Relaxed point defects in Ta2N4Be3 (P63/mmc)

Each is one defect in a periodic cell, named by the atoms that it adds and removes. Nearby atoms may have rearranged, and its site needn't be the most stable one. Unless it was free, the lattice is the bulk crystal's, which may come from another functional.

One N vacancy (Be36N47Ta24, net moment 1 μB), relaxed in r2SCAN:
107
Lattice="-8.8165 -5.0902 0 8.8165 -5.0902 0 0 0 10.2635" pbc="T T T"
Be -0.011 -8.385 0.565
Be -7.256 -5.983 0.565
Be -4.499 -5.983 0.565
Be -1.417 -5.986 0.569
Be 1.265 -5.977 0.561
Be 4.612 -5.977 0.561
Be -2.928 -3.295 0.565
Be 2.939 -3.291 0.554
Be -1.522 -0.896 0.569
N 1.412 -9.347 1.13
N -2.953 -6.729 1.131
N -4.351 -4.257 1.13
N -1.52 -4.276 1.131
N 1.519 -4.285 1.114
N 4.358 -4.285 1.114
N 7.397 -4.276 1.131
N 0.014 -1.639 1.131
N -5.878 -6.785 1.166
N -0.06 -6.792 1.177
N -2.879 -1.701 1.177
Ta 2.939 -5.139 2.508
Ta -1.522 -7.657 2.569
Ta 1.462 -7.631 2.559
Ta -8.809 -5.089 2.571
Ta -2.947 -5.089 2.571
Ta -0.01 -5.052 2.572
Ta 5.888 -5.052 2.572
Ta -5.878 -5.014 2.563
Ta -1.417 -2.567 2.569
Ta 1.437 -2.575 2.558
Ta 4.44 -2.575 2.558
Ta -4.401 -2.541 2.559
N -0.009 -6.781 3.969
N -2.948 -6.736 4
N 2.939 -6.732 3.993
N -7.389 -4.29 4.013
N -4.366 -4.29 4.013
N -1.524 -4.273 4.004
N 1.527 -4.285 3.989
N 4.351 -4.285 3.989
N 7.402 -4.273 4.004
N -2.93 -1.691 3.969
N 2.939 -1.711 3.952
N 0.009 -1.646 4
Be 0.014 -8.386 4.565
Be -7.249 -5.994 4.568
Be -4.507 -5.994 4.568
Be -1.386 -5.989 4.573
Be 1.397 -5.988 4.56
Be 4.48 -5.988 4.56
Be -2.952 -3.296 4.565
Be 2.939 -3.321 4.55
Be -1.553 -0.898 4.573
Be -1.551 -9.278 5.693
Be -2.945 -6.891 5.693
Be 2.939 -6.896 5.684
Be -7.254 -4.198 5.695
Be -4.502 -4.198 5.695
Be -1.387 -4.188 5.693
Be 1.381 -4.197 5.686
Be 4.497 -4.197 5.686
Be 0.006 -1.801 5.693
N 0.001 -8.541 6.265
N -4.363 -5.915 6.269
N -1.524 -5.911 6.265
N 1.52 -5.912 6.262
N 4.358 -5.912 6.262
N -2.94 -3.451 6.265
N 2.939 -3.457 6.256
N -5.878 -3.394 6.309
N 0.001 -3.397 6.299
N 5.876 -3.397 6.299
N -1.415 -0.821 6.265
N 1.424 -0.824 6.269
Ta -1.434 -7.614 7.698
Ta 1.433 -7.613 7.7
Ta -8.813 -5.09 7.699
Ta -5.878 -5.132 7.707
Ta -2.942 -5.09 7.699
Ta -0.004 -5.133 7.695
Ta 2.939 -5.093 7.696
Ta 5.881 -5.133 7.695
Ta -4.371 -2.523 7.7
Ta -1.505 -2.524 7.698
Ta 1.508 -2.526 7.695
Ta 4.369 -2.526 7.695
N -0.003 -8.538 9.132
N 2.939 -8.454 9.123
N -7.394 -5.908 9.132
N -4.361 -5.908 9.132
N -1.524 -5.91 9.131
N 2.939 -3.452 9.128
N -2.936 -3.448 9.132
N 0.003 -3.397 9.092
N 5.875 -3.397 9.092
N -1.414 -0.82 9.131
N 1.527 -5.919 9.152
N 4.351 -5.919 9.152
Be 1.555 -9.264 9.709
Be -2.95 -6.891 9.698
Be 2.939 -6.834 9.677
Be -4.494 -4.174 9.709
Be -1.378 -4.194 9.701
Be 1.388 -4.194 9.693
Be 4.49 -4.194 9.693
Be 7.256 -4.194 9.701
Be 0.011 -1.801 9.698
